Relaxed structures from a DFT study of gaseous AlH2(OtBu); name: (tert-butoxo)dihydridoaluminium

They can include metastable forms and fragments. An ion may have rearranged or come apart. Learned potentials proposed many of the starting structures.

The neutral form of AlH2(OtBu) (1 Al, 4 C, 11 H and 1 O atoms, singlet), relaxed in ωB97X-D3(BJ):
17
pbc="F F F"
Al -2.332 -1.109 0.04
H -3.521 -1.467 -0.934
H -2.355 -1.441 1.59
C 0.988 0.753 -1.367
C 0.244 0.15 -0.174
C 1.039 -1.015 0.424
C -0.021 1.221 0.891
O -1.004 -0.339 -0.662
H 1.968 1.153 -1.061
H 1.147 -0.015 -2.14
H 0.397 1.569 -1.809
H 1.191 -1.798 -0.336
H 0.499 -1.454 1.279
H 2.027 -0.682 0.78
H 0.922 1.65 1.266
H -0.627 2.036 0.465
H -0.564 0.789 1.747

The cation of AlH2(OtBu) (1 Al, 4 C, 11 H and 1 O atoms, charge +1, doublet), relaxed in ωB97X-D3(BJ):
17
pbc="F F F"
Al -1.492 -2.164 -1.016
H -2.917 -1.842 -1.558
H -0.539 -3.38 -0.789
C 0.443 1.376 -0.976
C 0.025 0.326 0.048
C 1.412 -0.504 0.482
C -0.598 0.855 1.335
O -0.675 -0.68 -0.498
H 1.131 2.1 -0.52
H 0.924 0.917 -1.851
H -0.461 1.913 -1.308
H 1.869 -0.914 -0.426
H 1.139 -1.282 1.204
H 2.021 0.291 0.934
H 0.075 1.578 1.816
H -1.538 1.37 1.079
H -0.82 0.042 2.041

The anion of AlH2(OtBu) (1 Al, 4 C, 11 H and 1 O atoms, charge -1, doublet), relaxed in ωB97X-D3(BJ):
17
pbc="F F F"
Al 1.987 -1.153 -1.306
H 2.566 0.369 -1.533
H 1.874 -1.976 -2.712
C -1.526 -0.697 0.8
C -0.258 -0.091 0.173
C -0.651 1.082 -0.744
C 0.669 0.419 1.291
O 0.364 -1.093 -0.578
H -1.249 -1.544 1.449
H -2.185 -1.08 0.004
H -2.084 0.044 1.399
H -1.17 1.883 -0.188
H -1.315 0.718 -1.545
H 0.253 1.5 -1.214
H 0.971 -0.421 1.937
H 1.582 0.854 0.855
H 0.172 1.185 1.912
